Relaxed crystal structures

Nd4As3Te (Cmmm), relaxed in r2SCAN+rVV10:
{"group": "Cmmm", "cell": {"a": 8.643, "b": 12.19, "c": 4.299}, "sites": [["Nd", "4g", 0.266, 0, 0], ["Nd", "4j", 0, 0.2574, 0.5], ["As", "2c", 0.5, 0, 0.5], ["As", "4e", 0.25, 0.25, 0], ["Te", "2d", 0, 0, 0.5]]}

Ni4SnAs3 (Imm2), relaxed in r2SCAN+rVV10:
{"group": "Imm2", "cell": {"a": 3.64, "b": 10.138, "c": 6.305}, "sites": [["Ni", "4d", 0, 0.1239, 0], ["Ni", "4d", 0, 0.3659, 0.0493], ["Sn", "2a", 0, 0, 0.3602], ["As", "2b", 0, 0.5, 0.3522], ["As", "4d", 0, 0.266, 0.6914]]}

KCd4As3 (R-3m), relaxed in r2SCAN+rVV10:
{"group": "R-3m", "cell": {"a": 4.475, "c": 35.746}, "sites": [["K", "3a", 0, 0, 0], ["Cd", "6c", 0, 0, 0.1986], ["Cd", "6c", 0, 0, 0.4108], ["As", "3b", 0, 0, 0.5], ["As", "6c", 0, 0, 0.2727]]}

Co4InAs3 (Imm2), relaxed in r2SCAN+rVV10:
{"group": "Imm2", "cell": {"a": 3.45, "b": 10.741, "c": 5.985}, "sites": [["Co", "4d", 0, 0.1281, 0], ["Co", "4d", 0, 0.3564, 0.1054], ["In", "2a", 0, 0, 0.3876], ["As", "2b", 0, 0.5, 0.3794], ["As", "4d", 0, 0.2825, 0.7274]]}

Co4InAs3 (P-6m2), relaxed in r2SCAN+rVV10:
{"group": "P-6m2", "cell": {"a": 3.494, "c": 10.858}, "sites": [["Co", "2g", 0, 0, 0.1545], ["Co", "2g", 0, 0, 0.3859], ["In", "1c", "1/3", "2/3", 0], ["As", "2i", "2/3", "1/3", 0.2647], ["As", "1d", "1/3", "2/3", 0.5]]}

Th4GeAs3 (Cmmm), relaxed in r2SCAN+rVV10:
{"group": "Cmmm", "cell": {"a": 8.503, "b": 12.041, "c": 4.257}, "sites": [["Th", "4g", 0.2478, 0, 0], ["Th", "4j", 0, 0.2487, 0.5], ["As", "2c", 0.5, 0, 0.5], ["As", "4e", 0.25, 0.25, 0], ["Ge", "2d", 0, 0, 0.5]]}
